Relaxed structures: Al0.875Ga0.125P0.6875Sb0.3125/AlAs0.0625P0.9375 on AlAs0.4375P0.5625(110)

Each layer is strained to the substrate's lattice, and an alloy is one quasirandom cell.

Bulk Al0.875Ga0.125P0.6875Sb0.3125, strained in its (110) plane (14 Al, 2 Ga, 11 P and 5 Sb atoms), relaxed in r2SCAN+rVV10:
32
Lattice="7.8517 0 0 0 11.104 0 0 0 8.1415" pbc="T T T"
P 1.946 4.283 1.043
Al 0.014 5.646 1.024
Al 3.917 5.621 1.042
P 1.908 9.538 1.038
Sb 5.913 9.598 1.025
Al 3.73 10.95 1.009
P 5.913 4.295 1.081
Al 0.171 11.096 1.165
Ga 6.023 2.784 2.923
P 0.043 6.927 3.05
Al 1.963 8.291 3.049
P 0.072 1.39 3.06
Sb 3.883 1.378 3.055
Al 1.842 2.963 3.066
P 3.883 6.928 3.056
Al 5.888 8.158 3.176
Al 0.013 10.998 4.944
Sb 5.907 4.229 5.079
P 1.929 4.273 5.058
Al 0.14 5.732 5.083
Ga 3.786 5.672 5.062
P 1.938 9.583 5.063
P 5.931 9.579 5.055
Al 3.936 10.856 5.074
Al 5.909 8.187 6.979
Sb 0.051 1.361 7.114
Sb 3.865 1.377 7.102
Al 1.947 3.094 7.105
P 0.042 6.92 7.124
P 3.887 6.926 7.113
Al 1.942 8.314 7.124
Al 5.891 2.925 7.323

Bulk AlAs0.0625P0.9375, strained in its (110) plane (AlAs0.0625P0.9375), relaxed in r2SCAN+rVV10:
{"group": "Pmm2", "cell": {"a": 7.681, "b": 7.852, "c": 11.104}, "sites": [["Al", "2e", 0.25, 0, 0.4994], ["Al", "2e", 0.2552, 0, 0.9961], ["Al", "2f", 0.2503, 0.5, 0.9993], ["Al", "2f", 0.2508, 0.5, 0.5002], ["Al", "2g", 0, 0.25, 0.7491], ["Al", "2g", 0, 0.2553, 0.2524], ["Al", "2h", 0.5, 0.2502, 0.2492], ["Al", "2h", 0.5, 0.2508, 0.7483], ["As", "1a", 0, 0, 0.1259], ["P", "1a", 0, 0, 0.6257], ["P", "1b", 0, 0.5, 0.1256], ["P", "1b", 0, 0.5, 0.6258], ["P", "1c", 0.5, 0, 0.1258], ["P", "1c", 0.5, 0, 0.6257], ["P", "1d", 0.5, 0.5, 0.1257], ["P", "1d", 0.5, 0.5, 0.6258], ["P", "4i", 0.2508, 0.251, 0.8747], ["P", "4i", 0.2511, 0.2508, 0.3768]]}

A superlattice of the two layers (60 Al, 2 As, 4 Ga, 52 P and 10 Sb atoms), relaxed in r2SCAN:
128
Lattice="7.8517 0 0 0 11.104 0 0 0 31.6454" pbc="T T T"
Al 3.763 11.093 0.824
Al 0.151 0.121 1.04
P 5.914 4.188 1.017
Al 0.005 5.57 1.041
P 1.922 9.668 1.001
Sb 5.914 9.691 1.038
P 1.942 4.19 1.068
Al 3.924 5.529 1.096
Ga 6.022 2.768 2.911
P 0.075 1.388 3.034
Sb 3.875 1.367 3
P 0.05 6.95 3.008
P 3.88 6.945 3.031
Al 1.968 8.345 2.996
Al 1.84 2.956 3.111
Al 5.889 8.188 3.153
Al 0.012 10.991 4.906
Sb 5.909 4.258 5.038
Ga 3.791 5.71 5.049
P 1.938 9.583 5.041
Al 3.935 10.853 5.028
P 1.931 4.31 5.065
Al 0.138 5.771 5.059
P 5.93 9.578 5.055
Al 5.91 8.211 6.992
Sb 0.051 1.376 7.065
Sb 3.868 1.39 7.057
Al 1.948 3.109 7.094
P 0.04 6.942 7.113
P 3.891 6.95 7.104
Al 1.944 8.329 7.106
Al 5.893 2.944 7.279
Al 0.013 5.659 9.146
Al 3.731 10.986 9.133
P 1.947 4.3 9.168
P 5.913 4.309 9.184
Al 3.919 5.635 9.158
P 1.913 9.566 9.153
Sb 5.911 9.627 9.181
Al 0.174 0.018 9.263
Ga 6.025 2.807 11.03
P 0.077 1.42 11.152
Sb 3.879 1.408 11.196
Al 1.84 2.999 11.196
P 0.044 6.942 11.174
P 3.885 6.946 11.165
Al 1.964 8.307 11.158
Al 5.89 8.173 11.329
Al 0.006 11.015 13.018
P 1.925 4.305 13.196
Sb 5.915 4.25 13.19
Ga 3.801 5.702 13.171
Al 0.13 5.781 13.229
P 1.933 9.603 13.16
P 5.933 9.597 13.215
Al 3.936 10.864 13.206
Sb 0.032 1.322 15.201
Al 1.956 3.036 15.194
P 3.907 6.997 15.194
Al 5.895 8.326 15.236
Al 1.959 8.361 15.235
Sb 3.881 1.321 15.286
P 0.02 7.002 15.269
Al 5.885 2.904 15.403
P 1.973 4.266 17.213
Al 0.008 5.611 17.223
Al 3.916 5.639 17.182
P 5.872 9.614 17.249
P 5.876 4.285 17.294
P 1.977 9.604 17.275
Al 0.009 10.914 17.317
Al 3.914 10.966 17.415
Al 2.004 2.801 19.121
P 3.926 1.392 19.217
As 7.848 1.391 19.168
Al 5.845 2.808 19.171
P 3.926 6.924 19.186
P 7.849 6.924 19.199
Al 1.962 8.263 19.212
Al 5.887 8.274 19.194
P 1.967 4.149 21.085
P 5.883 4.153 21.124
Al 0 5.509 21.102
Al 3.924 5.517 21.102
P 1.968 9.707 21.109
P 5.881 9.708 21.095
Al 0 11.064 21.149
Al 3.924 11.093 21.132
P 0.001 1.381 23.042
P 3.923 1.384 23.043
Al 5.886 2.749 23.041
Al 1.964 2.752 23.018
P 0.001 6.925 23.015
P 3.923 6.926 23.015
Al 1.967 8.293 23.021
Al 5.883 8.29 23.002
P 1.967 4.168 24.935
P 5.883 4.171 24.949
Al 0 5.534 24.945
Al 3.924 5.542 24.946
P 1.969 9.687 24.945
P 5.881 9.691 24.914
Al 0 11.039 24.919
Al 3.924 11.069 24.939
P 3.927 1.37 26.848
Al 5.889 8.31 26.843
As 7.848 1.367 26.892
Al 2.003 2.771 26.861
Al 5.846 2.781 26.874
P 3.928 6.937 26.881
P 7.849 6.936 26.867
Al 1.961 8.303 26.88
P 1.971 4.168 28.776
P 5.878 4.167 28.799
Al 0.007 5.505 28.77
Al 3.916 5.531 28.807
P 1.974 9.692 28.82
P 5.878 9.694 28.771
Al 3.922 11.088 28.772
Al 0.004 11.044 28.874
P 3.904 1.448 30.638
Al 5.893 8.171 30.587
P 0.024 1.439 30.734
Al 1.96 2.821 30.728
Al 5.894 2.785 30.736
P 0.021 6.875 30.694
Al 1.953 8.271 30.724
P 3.903 6.878 30.758
